Relaxed structures: P4/mmm TiAlN2(001) [rock salt (100)] on P213 RuSi(100)

5 cells of TiAlN2(001) on 2 of RuSi(100), with [2-10] along [011]; the film is strained by +1.7% and +1.7% in the plane and −0.9% along its normal. The learned potential PET-MAD placed the film on the substrate, for up to three pairs of terminations. DFT then relaxed up to 6 Å on each side of the interface, with the rest of the substrate held and the rest of the film rigid, and the same atoms of each slab alone.

The interface (15 Al, 30 N, 40 Ru, 40 Si and 15 Ti atoms), relaxed in r2SCAN+rVV10:
140
Lattice="4.7012 4.7012 0 -4.7012 4.7012 0 0 0 48" pbc="T T F"
Ru 0.489 2.013 6.784
Si -1.817 2.802 6.816
Ru 0.489 6.714 6.784
Si -1.817 7.503 6.816
Si -4.279 4.338 7.512
Si 0.423 4.338 7.512
Ru -1.85 5.182 7.666
Ru 2.851 5.182 7.666
Si -0.424 1.938 9.006
Ru -2.861 2.915 8.999
Ru 1.84 2.915 8.999
Si -0.424 6.639 9.006
Si -2.748 5.135 9.879
Si 1.954 5.135 9.879
Ru -0.55 4.15 10.018
Ru -0.55 8.851 10.018
Ru 0.548 1.786 11.238
Ru 0.548 6.488 11.238
Si -1.935 2.766 11.39
Si 2.766 2.766 11.39
Si -4.288 4.288 12.21
Si 0.413 4.288 12.21
Ru -1.786 5.266 12.362
Ru 2.915 5.266 12.362
Ru -2.915 2.915 13.583
Ru 1.786 2.915 13.583
Si -0.413 1.938 13.735
Si -0.413 6.639 13.735
Si -2.763 5.114 14.561
Si 1.938 5.114 14.561
Ru -0.565 4.136 14.713
Ru 4.136 4.136 14.713
Ru 0.565 1.786 15.934
Ru 0.565 6.487 15.934
Si -1.938 2.763 16.086
Si 2.763 2.763 16.086
Si -4.288 4.288 16.911
Si 0.413 4.288 16.911
Ru -1.786 5.266 17.063
Ru 2.915 5.266 17.063
Ru -2.915 2.915 18.284
Ru 1.786 2.915 18.284
Si -0.413 1.938 18.436
Si -0.413 6.639 18.436
Si -2.763 5.114 19.262
Si 1.938 5.114 19.262
Ru -0.565 4.136 19.414
Ru 4.136 4.136 19.414
Ru 0.565 1.786 20.635
Ru 0.565 6.487 20.635
Si -1.938 2.763 20.787
Si 2.763 2.763 20.787
Si -4.288 4.288 21.613
Si 0.413 4.288 21.613
Ru -1.786 5.266 21.765
Ru 2.915 5.266 21.765
Ru -2.915 2.915 22.986
Ru 1.786 2.915 22.986
Si -0.413 1.938 23.138
Si -0.413 6.639 23.138
Si -2.766 5.122 23.96
Si 1.938 5.112 23.965
Ru -0.561 4.144 24.1
Ru -0.56 8.832 24.101
Ru 0.544 1.795 25.319
Ru 0.582 6.487 25.33
Si -1.91 2.756 25.49
Si 2.724 2.809 25.494
Si -4.236 4.26 26.273
Si 0.395 4.291 26.328
Ru 2.941 5.236 26.428
Ru -1.8 5.305 26.381
Ru 1.709 2.894 27.727
Ru 1.841 7.537 27.692
Si -0.361 6.59 27.842
Si -0.518 1.984 28.028
Si -3.063 5.263 28.385
Si 1.909 5.134 28.57
Ru -0.5 8.82 28.719
Ru -0.746 4.482 28.899
Ti -1.979 6.923 30.505
Ti -2.913 4.092 30.686
Ti 0.858 6.015 30.668
Ti 3.57 5.136 30.825
Ti 0 3.136 30.88
N -1.009 5.059 30.931
N -0.115 7.917 30.85
N 0.883 1.32 31.058
N -1.968 2.257 31.08
N 1.791 4.081 31.121
Al -1.012 5.089 32.892
Al -0.111 7.88 32.858
Al 0.91 1.271 32.952
Al -1.999 2.271 32.972
N -0.098 3.21 33.014
N -2.909 4.128 32.973
Al 1.815 4.102 32.989
N 3.696 5.033 33.007
N 0.826 6.036 32.971
N -1.918 6.919 32.994
Ti -0.086 3.191 35.021
Ti -2.908 4.125 35.03
Ti 3.692 5.05 35.023
Ti 0.842 6.026 35.022
Ti -1.936 6.931 35.029
N 0.865 1.309 35.054
N -1.962 2.239 35.052
N 1.801 4.125 35.051
N -1.02 5.06 35.074
N -0.078 7.888 35.081
Al 0.861 1.303 37.106
Al -1.959 2.244 37.106
N -0.079 3.184 37.106
N -2.899 4.124 37.106
Al 1.802 4.124 37.106
Al -1.019 5.064 37.106
N 3.682 5.064 37.106
N 0.861 6.005 37.106
N -1.959 6.945 37.106
Al -0.079 7.885 37.106
N 0.861 1.304 39.157
N -1.96 2.244 39.157
Ti -0.079 3.184 39.168
Ti -2.9 4.125 39.168
N 1.801 4.124 39.157
N -1.02 5.064 39.157
Ti 3.682 5.065 39.168
Ti 0.861 6.005 39.168
Ti -1.959 6.945 39.168
N -0.08 7.885 39.157
Al 0.863 1.306 41.21
Al -1.958 2.246 41.21
Al 1.803 4.126 41.21
Al -1.017 5.067 41.21
Al -0.077 7.887 41.21
N -0.085 3.186 41.297
N -2.906 4.126 41.297
N 3.676 5.066 41.297
N 0.855 6.006 41.297
N -1.965 6.947 41.297

The strained slab of P4/mmm TiAlN2(001) [rock salt (100)] alone (15 Al, 30 N and 15 Ti atoms), relaxed in r2SCAN+rVV10:
60
Lattice="4.7012 4.7012 0 -4.7012 4.7012 0 0 0 24" pbc="T T F"
N 0.884 1.319 6.796
N -1.937 2.259 6.795
Ti -0.056 3.199 6.828
Ti -2.877 4.139 6.828
N 1.824 4.139 6.795
N -0.996 5.08 6.796
Ti 3.705 5.079 6.828
Ti 0.884 6.02 6.828
Ti -1.937 6.96 6.828
N -0.056 7.9 6.795
Al 0.884 1.319 8.842
Al -1.937 2.259 8.842
N -0.056 3.199 8.832
N -2.877 4.14 8.832
Al 1.824 4.139 8.842
Al -0.996 5.079 8.842
N 3.705 5.08 8.832
N 0.884 6.02 8.832
N -1.936 6.96 8.832
Al -0.056 7.9 8.842
N 0.884 1.319 10.905
N -1.937 2.259 10.905
Ti -0.056 3.199 10.909
Ti -2.877 4.139 10.909
N 1.824 4.139 10.905
N -0.996 5.08 10.905
Ti 3.705 5.08 10.909
Ti 0.884 6.02 10.909
Ti -1.937 6.96 10.909
N -0.056 7.9 10.905
Al 0.884 1.319 12.977
Al -1.937 2.259 12.977
N -0.056 3.199 12.977
N -2.877 4.139 12.977
Al 1.824 4.139 12.977
Al -0.996 5.079 12.977
N 3.705 5.079 12.977
N 0.884 6.02 12.977
N -1.937 6.96 12.977
Al -0.056 7.9 12.977
N 0.883 1.319 15.028
N -1.938 2.259 15.028
Ti -0.056 3.2 15.039
Ti -2.877 4.14 15.039
N 1.823 4.139 15.028
N -0.997 5.08 15.028
Ti 3.705 5.08 15.039
Ti 0.884 6.02 15.039
Ti -1.937 6.961 15.039
N -0.057 7.9 15.028
Al 0.886 1.321 17.081
Al -1.935 2.261 17.081
Al 1.826 4.141 17.081
Al -0.995 5.082 17.081
Al -0.055 7.902 17.081
N -0.062 3.201 17.168
N -2.883 4.141 17.168
N 3.699 5.081 17.168
N 0.878 6.021 17.168
N -1.943 6.962 17.168

The interface (15 Al, 30 N, 40 Ru, 40 Si and 15 Ti atoms), relaxed in r2SCAN+rVV10:
140
Lattice="4.7012 4.7012 0 -4.7012 4.7012 0 0 0 48" pbc="T T F"
Ru 0.489 2.013 6.814
Si -1.817 2.802 6.845
Ru 0.489 6.714 6.814
Si -1.817 7.503 6.845
Si -4.279 4.338 7.541
Si 0.423 4.338 7.541
Ru -1.85 5.182 7.696
Ru 2.851 5.182 7.696
Si -0.424 1.938 9.035
Ru -2.861 2.915 9.029
Ru 1.84 2.915 9.029
Si -0.424 6.639 9.035
Si -2.748 5.135 9.909
Si 1.954 5.135 9.909
Ru -0.55 4.15 10.048
Ru -0.55 8.851 10.048
Ru 0.548 1.786 11.267
Ru 0.548 6.488 11.267
Si -1.935 2.766 11.42
Si 2.766 2.766 11.42
Si -4.288 4.288 12.239
Si 0.413 4.288 12.239
Ru -1.786 5.266 12.391
Ru 2.915 5.266 12.391
Ru -2.915 2.915 13.613
Ru 1.786 2.915 13.613
Si -0.413 1.938 13.765
Si -0.413 6.639 13.765
Si -2.763 5.114 14.59
Si 1.938 5.114 14.59
Ru -0.565 4.136 14.742
Ru 4.136 4.136 14.742
Ru 0.565 1.786 15.963
Ru 0.565 6.487 15.963
Si -1.938 2.763 16.115
Si 2.763 2.763 16.115
Si -4.288 4.288 16.941
Si 0.413 4.288 16.941
Ru -1.786 5.266 17.093
Ru 2.915 5.266 17.093
Ru -2.915 2.915 18.314
Ru 1.786 2.915 18.314
Si -0.413 1.938 18.466
Si -0.413 6.639 18.466
Si -2.763 5.114 19.291
Si 1.938 5.114 19.291
Ru -0.565 4.136 19.443
Ru 4.136 4.136 19.443
Ru 0.565 1.786 20.664
Ru 0.565 6.487 20.664
Si -1.938 2.763 20.816
Si 2.763 2.763 20.816
Si -4.288 4.288 21.642
Si 0.413 4.288 21.642
Ru -1.786 5.266 21.794
Ru 2.915 5.266 21.794
Ru -2.915 2.915 23.015
Ru 1.786 2.915 23.015
Si -0.413 1.938 23.167
Si -0.413 6.639 23.167
Si -2.759 5.113 23.994
Si 1.934 5.114 23.995
Ru -0.556 4.123 24.127
Ru 4.139 4.146 24.14
Ru 0.53 6.479 25.347
Ru 0.578 1.795 25.365
Si -1.968 2.782 25.491
Si -1.923 7.457 25.518
Si 0.432 4.235 26.349
Si -4.309 4.315 26.352
Ru -1.8 5.209 26.426
Ru 2.906 5.302 26.444
Ru 1.684 7.605 27.71
Ru 1.863 2.776 27.76
Si -0.502 6.626 27.848
Si -0.406 1.919 27.975
Si 1.681 5.2 28.45
Si -2.867 5.149 28.649
Ru -0.489 4.191 28.777
Ru 3.965 4.407 28.957
Al 0.852 7.561 30.102
Al -1.995 7.241 30.424
Al -0.433 1.695 30.775
N 0.228 3.587 31.038
N 3.143 4.419 31.049
N -2.301 2.506 31.114
Al -1.512 4.513 31.07
Al 1.329 5.206 31.1
N -3.126 5.749 31.103
N -0.352 6.347 31.101
Ti 0.439 3.462 33.038
Ti 3.296 4.424 32.964
Ti -3.352 5.439 32.986
Ti -2.449 2.599 33.051
Ti -0.539 6.437 33.059
N -0.517 1.638 33.169
N -1.471 4.485 33.156
N 1.355 5.383 33.15
N 2.308 2.614 33.303
N 0.44 8.251 33.261
Al -0.524 1.637 35.177
N -2.381 2.582 35.215
Al 2.306 2.596 35.217
N 0.4 3.541 35.204
Al -1.455 4.482 35.161
N 3.244 4.493 35.23
N -3.328 5.419 35.228
Al 1.37 5.398 35.157
N -0.494 6.338 35.224
Al 0.43 8.256 35.208
N -0.511 1.654 37.28
Ti -2.391 2.594 37.28
N 2.31 2.594 37.28
Ti 0.429 3.534 37.28
N -1.451 4.474 37.28
Ti 3.25 4.474 37.28
Ti -3.332 5.415 37.28
N 1.369 5.415 37.28
Ti -0.511 6.355 37.28
N 0.429 8.235 37.28
Al -0.511 1.656 39.338
N -2.391 2.592 39.338
Al 2.31 2.596 39.338
N 0.429 3.532 39.338
Al -1.451 4.476 39.338
N 3.25 4.472 39.338
N -3.332 5.413 39.338
Al 1.37 5.416 39.338
N -0.511 6.353 39.338
Al 0.43 8.237 39.338
Ti -2.392 2.59 41.325
Ti 0.429 3.53 41.325
Ti 3.249 4.47 41.325
Ti -3.332 5.41 41.325
Ti -0.511 6.351 41.325
N -0.511 1.65 41.363
N 2.31 2.59 41.363
N -1.451 4.47 41.363
N 1.37 5.41 41.363
N 0.429 8.231 41.363

The strained slab of P4/mmm TiAlN2(001) [rock salt (100)] alone (15 Al, 30 N and 15 Ti atoms), relaxed in r2SCAN+rVV10:
60
Lattice="4.7012 4.7012 0 -4.7012 4.7012 0 0 0 24" pbc="T T F"
N -2.307 2.513 6.797
N 0.514 3.453 6.797
N 3.334 4.393 6.797
N -3.247 5.333 6.797
N -0.426 6.274 6.797
Al -0.425 1.573 6.91
Al 2.395 2.513 6.91
Al -1.366 4.393 6.91
Al 1.455 5.333 6.91
Al 0.515 8.154 6.91
N -0.426 1.573 8.936
Ti -2.306 2.513 8.93
N 2.395 2.513 8.936
Ti 0.515 3.453 8.93
N -1.366 4.393 8.936
Ti 3.335 4.393 8.93
Ti -3.246 5.333 8.93
N 1.455 5.333 8.936
Ti -0.426 6.274 8.93
N 0.515 8.154 8.936
Al -0.425 1.572 11.005
N -2.306 2.513 11.013
Al 2.396 2.513 11.005
N 0.515 3.453 11.013
Al -1.365 4.393 11.005
N 3.336 4.393 11.013
N -3.246 5.333 11.013
Al 1.455 5.333 11.005
N -0.425 6.274 11.013
Al 0.515 8.154 11.005
N -0.425 1.572 13.083
Ti -2.305 2.513 13.083
N 2.396 2.512 13.083
Ti 0.515 3.453 13.083
N -1.365 4.393 13.083
Ti 3.336 4.393 13.083
Ti -3.246 5.333 13.083
N 1.455 5.333 13.083
Ti -0.425 6.273 13.083
N 0.515 8.154 13.083
Al -0.425 1.574 15.141
N -2.305 2.51 15.14
Al 2.396 2.514 15.141
N 0.515 3.451 15.14
Al -1.365 4.395 15.141
N 3.336 4.391 15.14
N -3.246 5.331 15.14
Al 1.456 5.335 15.141
N -0.425 6.271 15.14
Al 0.515 8.156 15.141
Ti -2.306 2.508 17.127
Ti 0.515 3.449 17.127
Ti 3.335 4.389 17.127
Ti -3.246 5.329 17.127
Ti -0.426 6.269 17.127
N -0.425 1.568 17.166
N 2.396 2.508 17.166
N -1.365 4.389 17.166
N 1.456 5.329 17.166
N 0.515 8.15 17.166
